Relaxed structures from a DFT study of Zr on Y's site in YAl3N4 (Cm)

They can include metastable forms and reference structures, such as a clean host or a free molecule. Learned potentials proposed many of the starting structures, and made any amorphous part.

A periodic cell (Al27N36Y8Zr, charge +1), relaxed in r2SCAN:
72
Lattice="0 -9.8123 0 9.1326 0 5.0285 -8.6343 -4.9061 5.0669" pbc="T T T"
N 0.136 -8.283 1.277
N 0.152 -4.906 1.332
N 0.136 -1.529 1.278
Al 1.868 -8.19 2.073
Al 1.858 -4.904 2.081
Al 1.868 -1.617 2.073
Al -1.355 -8.196 2.442
Al -1.341 -4.908 2.432
Al -1.355 -1.62 2.443
N -1.211 -9.814 3.428
N 4.736 -8.187 3.44
N -1.199 -6.556 3.404
N 4.714 -4.908 3.415
N -1.198 -3.26 3.404
N 4.736 -1.629 3.441
N 1.286 -8.176 3.919
N 1.289 -4.902 3.944
N 1.286 -1.629 3.919
N -4.638 -9.809 3.964
N -4.641 -6.529 3.977
N -4.641 -3.278 3.976
Al 0.409 -6.539 4.447
Al 0.409 -3.266 4.448
Al -5.52 -11.446 4.482
Al 0.401 -9.809 4.457
Al -5.52 -8.174 4.482
Al 6.333 -8.154 4.478
Al -5.513 -4.903 4.514
Al 6.323 -4.902 4.451
Al 6.333 -1.651 4.479
Y -2.705 -9.813 5.048
Y 3.214 -8.168 5.036
Y -2.689 -6.533 5.042
Y 3.219 -4.906 5.035
Y -2.69 -3.28 5.042
Y 3.214 -1.645 5.036
Y -8.624 -11.453 5.06
Y -8.624 -8.169 5.061
N -2.566 -11.458 6.39
N 3.347 -9.813 6.375
N -2.565 -8.168 6.39
N 3.339 -6.531 6.405
N -2.538 -4.906 6.421
N 3.339 -3.282 6.405
N -5.831 -11.458 6.522
N 0.104 -9.81 6.497
N -5.832 -8.163 6.522
N 6.02 -8.172 6.496
N 0.114 -6.54 6.506
N -5.802 -4.904 6.531
N 6.019 -4.905 6.492
N 0.113 -3.268 6.506
N 6.019 -1.636 6.495
Al -0.859 -11.444 7.131
Al 5.05 -9.81 7.123
Al -0.858 -8.176 7.131
Al 5.053 -6.531 7.131
Al -0.826 -4.904 7.125
Al 5.053 -3.278 7.13
Al -4.041 -11.457 7.507
Al 1.868 -9.815 7.488
Al -4.041 -8.171 7.507
Al 1.859 -6.559 7.503
Al -4.031 -4.908 7.516
Al 1.858 -3.258 7.501
N 1.993 -11.445 8.485
N 1.993 -8.186 8.485
N 1.933 -4.909 8.566
N -1.414 -11.44 9.005
N -1.414 -8.177 9.006
N -1.327 -4.901 9.069
Zr 0.501 -4.907 10.079

A periodic cell (Al27N36Y8Zr, charge -1), relaxed in r2SCAN:
72
Lattice="0 -9.8123 0 9.1326 0 5.0285 -8.6343 -4.9061 5.0669" pbc="T T T"
N 0.134 -4.906 1.283
N 0.152 -8.367 1.37
N 0.147 -1.451 1.369
Al 1.834 -8.236 2.098
Al 1.814 -4.906 2.066
Al 1.831 -1.576 2.098
Al -1.323 -4.906 2.409
Al -1.32 -11.398 2.455
Al -1.318 -8.225 2.453
N 4.737 -8.183 3.448
N -1.199 -6.553 3.397
N -1.202 -3.258 3.401
N 4.733 -1.633 3.45
N -1.237 -9.811 3.509
N 4.671 -4.907 3.451
N 1.279 -4.906 3.944
N -4.634 -13.083 3.998
N 1.303 -11.438 3.983
N -4.623 -9.81 3.983
N 1.309 -8.184 3.985
N -4.632 -6.539 3.997
Al 0.404 -6.551 4.448
Al 0.403 -3.262 4.447
Al -5.53 -11.44 4.498
Al 0.399 -9.811 4.498
Al -5.529 -8.183 4.496
Al 6.36 -8.146 4.46
Al -5.515 -4.906 4.536
Al 6.311 -4.905 4.473
Al 6.355 -1.668 4.463
Y -2.678 -6.554 5.04
Y -2.681 -3.262 5.04
Y -8.621 -11.588 5.069
Y -2.722 -9.814 5.1
Y 3.24 -8.167 5.059
Y -8.618 -8.037 5.072
Y 3.179 -4.907 5.083
Y 3.233 -1.648 5.059
N -2.585 -11.464 6.421
N 3.359 -9.813 6.385
N -2.586 -8.164 6.422
N 3.321 -6.542 6.433
N -2.571 -4.909 6.377
N 3.318 -3.271 6.435
N -5.842 -11.465 6.535
N 0.091 -9.811 6.524
N -5.844 -8.16 6.534
N 6.022 -8.179 6.508
N 0.074 -6.546 6.476
N 5.996 -4.904 6.516
N 0.077 -3.267 6.477
N 6.02 -1.634 6.509
N -5.761 -4.907 6.56
Al 5.06 -9.813 7.139
Al 5.044 -6.538 7.148
Al -0.861 -4.908 7.084
Al 5.04 -3.273 7.15
Al -0.875 -11.444 7.166
Al -0.877 -8.181 7.167
Al -4.069 -11.456 7.529
Al 1.873 -9.811 7.506
Al -4.072 -8.171 7.528
Al -4.025 -4.908 7.523
Al 1.817 -13.04 7.557
Al 1.821 -6.584 7.554
N 2.017 -11.398 8.49
N 2.016 -8.226 8.489
N 1.995 -4.907 8.514
N -1.445 -11.406 9.022
N -1.443 -8.215 9.025
N -1.418 -4.911 8.977
Zr 0.443 -4.904 9.826

A periodic cell (Al27N36Y8Zr, atomic moments summing to 0.6 μB), relaxed in r2SCAN:
72
Lattice="0 -9.8123 0 9.1326 0 5.0285 -8.6343 -4.9061 5.0669" pbc="T T T"
Y 0.008 -6.634 0.007
Y 0.01 -3.201 0.022
N 0.142 -8.334 1.349
N 0.14 -4.911 1.309
N 0.135 -1.472 1.326
Al 1.845 -8.22 2.095
Al 1.83 -4.907 2.081
Al 1.837 -1.59 2.087
Al -1.333 -4.907 2.427
Al -1.335 -8.213 2.46
Al -1.335 -1.596 2.452
N 4.735 -8.184 3.447
N -1.2 -6.553 3.412
N 4.693 -4.906 3.439
N -1.203 -3.256 3.405
N 4.725 -1.631 3.45
N -1.234 -9.813 3.486
N -4.638 -9.81 3.981
N 1.296 -8.183 3.967
N -4.637 -6.537 3.989
N 1.28 -4.905 3.953
N -4.642 -3.277 3.993
N 1.291 -1.626 3.959
Al -5.529 -11.445 4.496
Al 0.394 -9.812 4.487
Al -5.53 -8.178 4.494
Al 6.341 -8.155 4.475
Al 0.406 -6.548 4.457
Al -5.516 -4.909 4.529
Al 6.322 -4.904 4.464
Al 0.401 -3.263 4.452
Al 6.328 -1.661 4.479
Y -2.689 -6.545 5.048
Y -2.69 -3.271 5.045
Y -2.723 -9.813 5.087
Y 3.227 -8.171 5.051
Y 3.198 -4.906 5.061
Y 3.216 -1.647 5.058
N -2.579 -11.464 6.41
N 3.35 -9.812 6.386
N -2.581 -8.164 6.413
N 3.339 -6.538 6.413
N -2.561 -4.908 6.4
N 3.322 -3.28 6.426
N -5.842 -11.463 6.536
N 0.093 -9.811 6.518
N -5.847 -8.16 6.533
N 6.02 -8.178 6.508
N 0.094 -6.545 6.506
N -5.78 -4.906 6.549
N 6.008 -4.903 6.507
N 0.092 -3.268 6.498
N 6.014 -1.636 6.509
Al 5.051 -9.812 7.138
Al 5.052 -6.534 7.142
Al -0.851 -4.905 7.105
Al 5.042 -3.278 7.145
Al -0.872 -11.444 7.154
Al -0.874 -8.183 7.155
Al 1.833 -13.054 7.538
Al -4.058 -11.456 7.523
Al 1.868 -9.809 7.503
Al -4.063 -8.17 7.521
Al 1.851 -6.576 7.515
Al -4.033 -4.908 7.523
N 2.005 -11.416 8.489
N 1.998 -8.2 8.491
N 1.968 -4.921 8.534
N -1.435 -11.428 9.019
N -1.428 -8.189 9.024
N -1.382 -4.915 9.02
Zr 0.466 -4.878 9.931

A periodic cell (Al54N72Y17Zr, charge +1), relaxed in r2SCAN:
144
Lattice="-6.4205 -3.2708 -10.0826 -5.9223 -11.4476 0.0128 -11.8446 6.5415 0.0256" pbc="T T T"
Y -12.33 -11.446 -10.063
Y -18.256 -9.81 -10.053
Y -12.333 -8.178 -10.066
Y -18.249 -3.271 -10.056
Y -18.25 -0.006 -10.054
N -12.196 -13.186 -8.784
N -18.12 1.738 -8.777
N -12.188 -9.819 -8.719
N -18.111 -8.171 -8.706
N -12.192 -6.543 -8.719
N -18.119 -4.905 -8.703
N -12.194 -3.272 -8.724
N -18.11 -1.63 -8.707
N -12.196 -0.003 -8.722
N -15.444 -9.81 -8.599
N -21.355 -8.176 -8.577
N -9.523 -8.18 -8.612
N -15.444 -6.539 -8.601
N -21.382 -4.916 -8.585
N -9.519 -4.906 -8.615
N -15.446 -3.269 -8.602
N -9.521 -1.635 -8.616
N -15.46 0.011 -8.603
Al -10.483 -9.811 -7.978
Al -16.404 -8.173 -7.969
Al -22.309 -6.557 -7.961
Al -10.489 -6.548 -7.979
Al -16.408 -4.906 -7.971
Al -10.495 -3.271 -7.981
Al -16.403 -1.637 -7.968
Al -10.491 0.007 -7.983
Al -16.388 1.652 -7.978
Al -13.678 -9.814 -7.618
Al -19.58 -8.177 -7.586
Al -13.677 -6.544 -7.612
Al -19.599 -4.906 -7.595
Al -7.767 -4.89 -7.637
Al -13.678 -3.274 -7.614
Al -7.769 -1.653 -7.636
Al -19.601 -1.634 -7.607
Al -13.676 -0.002 -7.611
N -13.537 -11.469 -6.657
N -7.616 -6.522 -6.673
N -13.552 -8.185 -6.623
N -19.479 -6.54 -6.601
N -13.552 -4.91 -6.627
N -19.478 -3.265 -6.61
N -7.63 -3.271 -6.649
N -13.558 -1.637 -6.627
N -13.55 1.633 -6.624
N -5.13 -1.637 -6.154
N -11.045 -9.814 -6.11
N -16.972 -8.175 -6.098
N -11.044 -6.543 -6.109
N -16.975 -4.904 -6.1
N -11.053 -3.272 -6.115
N -16.967 -1.633 -6.1
N -11.049 -0.001 -6.113
N -16.977 1.641 -6.134
Al -11.933 -11.448 -5.614
Al -11.934 -8.177 -5.596
Al -17.858 -6.54 -5.586
Al -11.94 -4.909 -5.598
Al -17.857 -3.267 -5.592
Al -6.016 -3.269 -5.622
Al -11.942 -1.636 -5.601
Al -17.856 0.003 -5.602
Al -11.936 1.634 -5.595
Y -9.122 -9.821 -5.01
Y -15.045 -8.161 -5.004
Y -9.105 -6.545 -5.037
Y -15.045 -4.907 -5.014
Y -9.127 -3.27 -5.026
Y -15.04 -1.65 -5.002
Y -3.211 -1.626 -5.028
Y -9.113 0.006 -5.042
Y -15.052 1.632 -5.018
N -8.973 -8.174 -3.68
N -8.981 -4.91 -3.685
N -8.981 -1.627 -3.688
N -14.905 -0.002 -3.668
N -8.979 1.636 -3.685
N -14.895 3.27 -3.671
N -8.95 -11.451 -3.643
N -14.917 -6.527 -3.638
N -6.308 -6.536 -3.582
N -12.238 -4.908 -3.554
N -14.921 -3.289 -3.637
N -6.301 -3.265 -3.578
N -12.243 -1.642 -3.558
N -6.298 0 -3.575
N -12.231 1.632 -3.555
N -12.233 -8.175 -3.549
N -18.142 -6.54 -3.53
N -18.146 -3.272 -3.534
Al -7.269 -8.169 -2.942
Al -13.199 -6.536 -2.919
Al -19.084 -4.908 -2.917
Al -7.275 -4.902 -2.946
Al -13.202 -3.278 -2.92
Al -7.276 -1.633 -2.946
Al -13.198 -0.003 -2.929
Al -7.274 1.638 -2.943
Al -13.191 3.264 -2.929
Al -10.457 -8.175 -2.569
Al -10.465 -4.91 -2.575
Al -4.531 -3.268 -2.583
Al -10.466 -1.637 -2.577
Al -16.388 0.006 -2.563
Al -4.535 0 -2.579
Al -10.463 1.624 -2.575
Al -16.398 -6.56 -2.544
Al -16.402 -3.256 -2.545
N -10.31 -9.819 -1.577
N -10.338 -6.543 -1.583
N -4.415 -4.903 -1.599
N -10.34 -3.273 -1.593
N -16.272 -1.626 -1.565
N -4.391 -1.628 -1.587
N -10.338 -0.006 -1.589
N -10.346 3.258 -1.579
N -16.33 -4.908 -1.476
N -7.827 -8.168 -1.069
N -7.836 -4.903 -1.077
N -7.835 -1.634 -1.079
N -13.76 -0.005 -1.058
N -7.837 1.638 -1.074
N -13.75 3.265 -1.056
N -13.775 -6.532 -1.048
N -13.776 -3.278 -1.048
N -1.813 0.001 -1.016
Al -8.726 -6.533 -0.557
Al -8.727 -3.268 -0.563
Al -8.725 -0.001 -0.562
Al -8.727 3.268 -0.558
Al -8.714 -9.79 -0.537
Al -14.642 -4.905 -0.505
Al -2.794 -1.655 -0.548
Al -14.651 -1.632 -0.542
Al -14.647 1.629 -0.544
Zr -17.758 -4.904 0.037
Y -11.832 -3.264 0.024
Y -5.912 -1.639 0.013
Y -5.909 1.634 0.01

A periodic cell (Al27N36Y8Zr, charge +1), relaxed in HSE06:
72
Lattice="0 -9.8123 0 9.1326 0 5.0285 -8.6343 -4.9061 5.0669" pbc="T T T"
N 0.135 -8.285 1.259
N 0.15 -4.907 1.33
N 0.134 -1.526 1.257
Al 1.867 -8.193 2.069
Al 1.857 -4.904 2.082
Al 1.866 -1.616 2.069
Al -1.35 -8.196 2.438
Al -1.339 -4.907 2.435
Al -1.349 -1.617 2.438
N -1.216 -9.812 3.429
N 4.734 -8.186 3.445
N -1.203 -6.558 3.406
N 4.71 -4.906 3.422
N -1.202 -3.255 3.406
N 4.733 -1.627 3.445
N 1.29 -8.177 3.918
N 1.293 -4.904 3.948
N 1.29 -1.63 3.918
N -4.634 -9.81 3.968
N -4.638 -6.529 3.978
N -4.637 -3.278 3.979
Al 0.408 -6.541 4.444
Al 0.407 -3.267 4.444
Al -5.522 -11.446 4.48
Al 0.4 -9.81 4.452
Al -5.523 -8.175 4.479
Al 6.334 -8.156 4.477
Al -5.516 -4.904 4.512
Al 6.323 -4.905 4.451
Al 6.333 -1.653 4.477
Y 3.213 -8.168 5.04
Y -2.689 -6.535 5.047
Y 3.219 -4.907 5.038
Y -2.688 -3.278 5.046
Y 3.213 -1.644 5.04
Y -8.622 -11.444 5.06
Y -2.704 -9.812 5.052
Y -8.622 -8.183 5.061
N -2.566 -11.457 6.385
N 3.347 -9.812 6.369
N -2.567 -8.168 6.385
N 3.337 -6.53 6.401
N -2.539 -4.907 6.417
N 3.336 -3.284 6.401
N -5.833 -11.458 6.523
N 0.103 -9.811 6.495
N -5.833 -8.162 6.522
N 6.021 -8.174 6.495
N 0.112 -6.541 6.508
N -5.802 -4.905 6.529
N 6.019 -4.904 6.495
N 0.113 -3.269 6.507
N 6.021 -1.636 6.495
Al -0.86 -11.444 7.131
Al 5.048 -9.811 7.124
Al -0.86 -8.179 7.131
Al 5.052 -6.533 7.131
Al -0.826 -4.904 7.126
Al 5.052 -3.277 7.131
Al -4.037 -11.455 7.508
Al 1.872 -9.813 7.487
Al -4.038 -8.17 7.508
Al 1.86 -6.556 7.502
Al -4.028 -4.907 7.516
Al 1.86 -3.257 7.502
N 1.99 -11.443 8.486
N 1.989 -8.183 8.486
N 1.918 -4.907 8.582
N -1.41 -11.442 9.009
N -1.41 -8.179 9.009
N -1.31 -4.904 9.077
Zr 0.5 -4.903 10.089

A periodic cell (Al27N36Y8Zr, net moment 1 μB), relaxed in HSE06:
72
Lattice="0 -9.8123 0 9.1326 0 5.0285 -8.6343 -4.9061 5.0669" pbc="T T T"
N 0.144 -8.335 1.324
N 0.142 -4.909 1.294
N 0.142 -1.472 1.309
Al 1.845 -8.218 2.08
Al 1.837 -4.905 2.063
Al 1.841 -1.587 2.075
Al -1.325 -8.219 2.445
Al -1.326 -4.909 2.416
Al -1.323 -1.596 2.44
N 4.74 -8.188 3.439
N -1.197 -6.557 3.4
N 4.696 -4.907 3.427
N -1.197 -3.259 3.396
N 4.733 -1.631 3.441
N -1.225 -9.815 3.476
N 1.289 -4.903 3.937
N -4.627 -9.808 3.969
N 1.302 -8.181 3.955
N -4.633 -6.533 3.977
N -4.634 -3.274 3.979
N 1.3 -1.623 3.95
Al 0.409 -6.545 4.442
Al 0.407 -3.262 4.439
Al -5.523 -11.441 4.483
Al 0.399 -9.809 4.481
Al -5.524 -8.178 4.482
Al 6.347 -8.149 4.462
Al -5.511 -4.905 4.52
Al 6.322 -4.901 4.456
Al 6.34 -1.66 4.465
Y 3.232 -8.172 5.041
Y -2.682 -6.546 5.031
Y 3.206 -4.906 5.047
Y -2.681 -3.267 5.03
Y 3.227 -1.642 5.046
Y -8.618 -11.524 5.062
Y -2.714 -9.812 5.074
Y -8.615 -8.11 5.072
N -2.571 -11.464 6.397
N 3.353 -9.812 6.375
N -2.571 -8.162 6.4
N 3.333 -6.536 6.405
N -2.551 -4.907 6.383
N 3.328 -3.279 6.41
N -5.836 -11.462 6.525
N 0.098 -9.811 6.513
N -5.84 -8.157 6.522
N 6.025 -8.177 6.494
N 0.101 -6.542 6.492
N -5.775 -4.903 6.542
N 6.009 -4.904 6.501
N 0.102 -3.267 6.488
N 6.022 -1.633 6.495
Al -0.862 -11.444 7.146
Al 5.058 -9.81 7.124
Al -0.862 -8.179 7.146
Al 5.053 -6.537 7.129
Al -0.841 -4.903 7.091
Al 5.05 -3.274 7.13
Al 1.843 -13.058 7.525
Al -4.049 -11.459 7.512
Al 1.875 -9.814 7.498
Al -4.053 -8.17 7.51
Al 1.85 -6.574 7.516
Al -4.023 -4.91 7.509
N 2.006 -11.425 8.485
N 2.001 -8.201 8.486
N 1.96 -4.917 8.541
N -1.424 -11.422 9.012
N -1.419 -8.191 9.014
N -1.368 -4.909 9.011
Zr 0.464 -4.889 9.929

A periodic cell (Al27N36Y8Zr, charge -1), relaxed in HSE06:
72
Lattice="0 -9.8123 0 9.1326 0 5.0285 -8.6343 -4.9061 5.0669" pbc="T T T"
Y 0.012 -6.673 0.006
Y 0.013 -3.137 0.008
N 0.131 -4.905 1.282
N 0.15 -8.358 1.366
N 0.147 -1.457 1.365
Al 1.83 -8.235 2.098
Al 1.813 -4.906 2.065
Al 1.829 -1.574 2.097
Al -1.321 -4.908 2.413
Al -1.315 -11.397 2.454
Al -1.314 -8.229 2.453
N 4.738 -8.185 3.449
N -1.202 -6.556 3.402
N -1.203 -3.259 3.405
N -1.237 -9.813 3.514
N 4.668 -4.909 3.451
N 4.735 -1.634 3.451
N 1.282 -4.905 3.945
N 1.308 -11.436 3.987
N -4.623 -9.81 3.982
N 1.311 -8.184 3.99
N -4.634 -6.537 3.994
N -4.635 -3.272 3.995
Al 0.402 -6.55 4.447
Al 0.403 -3.26 4.446
Al -5.53 -11.44 4.496
Al 0.399 -9.81 4.502
Al -5.531 -8.182 4.495
Al 6.362 -8.144 4.457
Al -5.519 -4.905 4.538
Al 6.31 -4.904 4.47
Al 6.36 -1.668 4.459
Y -2.682 -6.555 5.035
Y -2.682 -3.261 5.036
Y -2.724 -9.814 5.098
Y 3.241 -8.169 5.059
Y 3.184 -4.906 5.078
Y 3.237 -1.645 5.061
N -2.585 -11.465 6.416
N 3.356 -9.813 6.383
N -2.587 -8.163 6.417
N 3.32 -6.542 6.428
N -2.571 -4.909 6.369
N 3.32 -3.272 6.429
N -5.844 -11.463 6.534
N 0.087 -9.811 6.529
N -5.845 -8.159 6.534
N 6.02 -8.179 6.505
N 0.076 -6.544 6.477
N 5.996 -4.905 6.516
N 0.081 -3.266 6.478
N 6.02 -1.632 6.507
N -5.762 -4.905 6.564
Al 5.06 -9.812 7.137
Al 5.044 -6.538 7.146
Al -0.861 -4.906 7.077
Al 5.043 -3.272 7.147
Al -0.875 -11.445 7.165
Al -0.877 -8.18 7.165
Al -4.067 -11.458 7.526
Al 1.875 -9.815 7.511
Al -4.069 -8.171 7.526
Al -4.022 -4.91 7.521
Al 1.824 -13.045 7.557
Al 1.826 -6.586 7.555
N 2.011 -11.405 8.496
N 2.009 -8.226 8.494
N 1.979 -4.911 8.529
N -1.438 -11.404 9.023
N -1.438 -8.215 9.024
N -1.408 -4.908 8.974
Zr 0.437 -4.903 9.848

A periodic cell (Al27N36Y8Zr, charge +1), relaxed in DD-RSH-CAM:
72
Lattice="0 -9.8123 0 9.1326 0 5.0285 -8.6343 -4.9061 5.0669" pbc="T T T"
N 0.133 -8.287 1.26
N 0.148 -4.906 1.323
N 0.132 -1.526 1.261
Al 1.865 -8.193 2.07
Al 1.851 -4.904 2.08
Al 1.865 -1.616 2.07
Al -1.349 -8.195 2.441
Al -1.334 -4.906 2.433
Al -1.349 -1.618 2.442
N -1.214 -9.812 3.43
N 4.737 -8.186 3.447
N -1.202 -6.556 3.408
N 4.712 -4.906 3.423
N -1.201 -3.257 3.408
N 4.737 -1.627 3.447
N 1.291 -8.178 3.918
N 1.293 -4.904 3.946
N 1.291 -1.63 3.919
N -4.634 -9.809 3.967
N -4.637 -6.528 3.98
N -4.637 -3.279 3.98
Al 0.399 -9.81 4.449
Al 0.407 -6.541 4.438
Al 6.321 -4.904 4.448
Al 0.408 -3.267 4.439
Al -5.522 -11.446 4.476
Al -5.522 -8.174 4.476
Al 6.334 -8.154 4.477
Al -5.516 -4.904 4.512
Al 6.334 -1.656 4.477
Y -2.705 -9.813 5.05
Y 3.214 -8.168 5.038
Y -2.69 -6.533 5.046
Y 3.217 -4.906 5.037
Y -2.69 -3.28 5.046
Y 3.214 -1.645 5.038
Y -8.623 -11.453 5.059
Y -8.622 -8.17 5.059
N -2.568 -11.457 6.383
N 3.347 -9.813 6.365
N -2.568 -8.169 6.383
N 3.335 -6.53 6.399
N -2.537 -4.906 6.417
N 3.335 -3.283 6.399
N -5.835 -11.458 6.525
N 0.101 -9.811 6.499
N -5.835 -8.163 6.525
N 6.019 -8.172 6.5
N 0.112 -6.541 6.51
N -5.803 -4.904 6.534
N 6.017 -4.905 6.498
N 0.112 -3.269 6.51
N 6.018 -1.637 6.499
Al -0.864 -11.444 7.131
Al 5.045 -9.811 7.123
Al -0.864 -8.177 7.131
Al 5.047 -6.531 7.132
Al -0.826 -4.905 7.126
Al 5.047 -3.279 7.132
Al -4.032 -11.455 7.509
Al 1.877 -9.813 7.485
Al -4.032 -8.17 7.509
Al 1.864 -6.56 7.502
Al -4.022 -4.907 7.518
Al 1.863 -3.253 7.502
N 1.992 -11.441 8.487
N 1.992 -8.185 8.487
N 1.924 -4.906 8.581
N -1.41 -11.44 9.009
N -1.409 -8.18 9.009
N -1.312 -4.903 9.077
Zr 0.5 -4.907 10.083

A periodic cell (Al27N36Y8Zr, charge -1), relaxed in DD-RSH-CAM:
72
Lattice="0 -9.8123 0 9.1326 0 5.0285 -8.6343 -4.9061 5.0669" pbc="T T T"
N 0.13 -4.904 1.283
N 0.148 -8.355 1.363
N 0.145 -1.461 1.362
Al 1.826 -8.235 2.098
Al 1.81 -4.906 2.066
Al 1.825 -1.574 2.097
Al -1.318 -4.907 2.416
Al -1.311 -11.398 2.456
Al -1.31 -8.228 2.455
N -1.2 -6.556 3.405
N -1.202 -3.259 3.408
N -1.233 -9.813 3.513
N 4.741 -8.184 3.45
N 4.671 -4.908 3.451
N 4.737 -1.633 3.452
N 1.283 -4.905 3.946
N 1.308 -11.436 3.986
N -4.623 -9.81 3.981
N 1.311 -8.184 3.988
N -4.634 -6.537 3.994
N -4.635 -3.272 3.995
Al 0.401 -6.55 4.445
Al 0.402 -3.261 4.444
Al -5.531 -11.439 4.493
Al 0.399 -9.81 4.499
Al -5.531 -8.183 4.491
Al 6.363 -8.144 4.454
Al -5.52 -4.906 4.536
Al 6.31 -4.904 4.466
Al 6.36 -1.668 4.457
Y -2.683 -6.554 5.037
Y -2.684 -3.262 5.037
Y -8.622 -11.576 5.071
Y -2.723 -9.814 5.095
Y 3.24 -8.169 5.058
Y -8.621 -8.045 5.072
Y 3.184 -4.907 5.076
Y 3.236 -1.646 5.06
N -2.586 -11.464 6.413
N 3.356 -9.814 6.38
N -2.588 -8.164 6.414
N 3.319 -6.542 6.425
N -2.571 -4.909 6.371
N 3.318 -3.273 6.427
N -5.844 -11.463 6.537
N 0.086 -9.811 6.531
N -5.846 -8.16 6.536
N 6.019 -8.179 6.509
N 0.075 -6.544 6.48
N 5.995 -4.905 6.52
N 0.079 -3.267 6.481
N 6.019 -1.633 6.511
N -5.765 -4.905 6.568
Al 5.056 -9.812 7.136
Al 5.04 -6.538 7.146
Al -0.864 -4.906 7.079
Al 5.039 -3.272 7.147
Al -0.88 -11.445 7.164
Al -0.881 -8.18 7.163
Al -4.062 -11.458 7.527
Al 1.88 -9.815 7.512
Al -4.064 -8.171 7.527
Al -4.02 -4.909 7.521
Al 1.828 -13.044 7.558
Al 1.83 -6.586 7.555
N 2.013 -11.404 8.496
N 2.011 -8.226 8.495
N 1.978 -4.911 8.533
N -1.438 -11.404 9.023
N -1.438 -8.215 9.024
N -1.402 -4.909 8.978
Zr 0.439 -4.903 9.85

A periodic cell (Al27N36Y8Zr, net moment 1 μB), relaxed in DD-RSH-CAM:
72
Lattice="0 -9.8123 0 9.1326 0 5.0285 -8.6343 -4.9061 5.0669" pbc="T T T"
N 0.143 -8.331 1.32
N 0.141 -4.908 1.297
N 0.14 -1.475 1.306
Al 1.841 -8.218 2.078
Al 1.834 -4.905 2.063
Al 1.838 -1.586 2.074
Al -1.321 -8.219 2.446
Al -1.323 -4.909 2.42
Al -1.32 -1.597 2.441
N 4.743 -8.188 3.44
N -1.194 -6.557 3.402
N 4.7 -4.907 3.429
N -1.195 -3.258 3.398
N 4.736 -1.631 3.442
N -1.222 -9.816 3.475
N 1.289 -4.903 3.937
N 1.3 -1.623 3.949
N -4.627 -9.808 3.968
N 1.301 -8.181 3.953
N -4.634 -6.533 3.977
N -4.635 -3.274 3.978
Al 0.408 -6.545 4.439
Al 0.407 -3.261 4.437
Al -5.523 -11.441 4.48
Al 0.399 -9.809 4.478
Al -5.524 -8.178 4.479
Al 6.348 -8.148 4.459
Al -5.512 -4.905 4.519
Al 6.323 -4.901 4.453
Al 6.341 -1.661 4.462
Y 3.231 -8.173 5.04
Y -2.683 -6.547 5.032
Y 3.206 -4.906 5.046
Y -2.682 -3.267 5.03
Y 3.227 -1.641 5.045
Y -8.617 -11.518 5.06
Y -2.712 -9.813 5.072
Y -8.615 -8.115 5.069
N -2.572 -11.463 6.395
N 3.352 -9.812 6.373
N -2.572 -8.163 6.397
N 3.331 -6.537 6.404
N -2.552 -4.907 6.383
N 3.326 -3.279 6.408
N -5.837 -11.462 6.528
N 0.097 -9.811 6.515
N -5.841 -8.157 6.526
N 6.023 -8.176 6.497
N 0.1 -6.542 6.495
N -5.776 -4.903 6.546
N 6.008 -4.904 6.505
N 0.1 -3.267 6.492
N 6.021 -1.633 6.498
Al -0.866 -11.443 7.145
Al 5.054 -9.81 7.123
Al -0.866 -8.179 7.145
Al 5.048 -6.536 7.129
Al -0.844 -4.903 7.09
Al 5.045 -3.274 7.13
Al 1.847 -13.059 7.525
Al -4.044 -11.459 7.513
Al 1.879 -9.814 7.499
Al -4.048 -8.17 7.512
Al 1.853 -6.575 7.517
Al -4.02 -4.91 7.51
N 2.009 -11.426 8.485
N 2.004 -8.201 8.486
N 1.958 -4.917 8.546
N -1.424 -11.422 9.011
N -1.42 -8.191 9.013
N -1.362 -4.909 9.013
Zr 0.465 -4.889 9.931
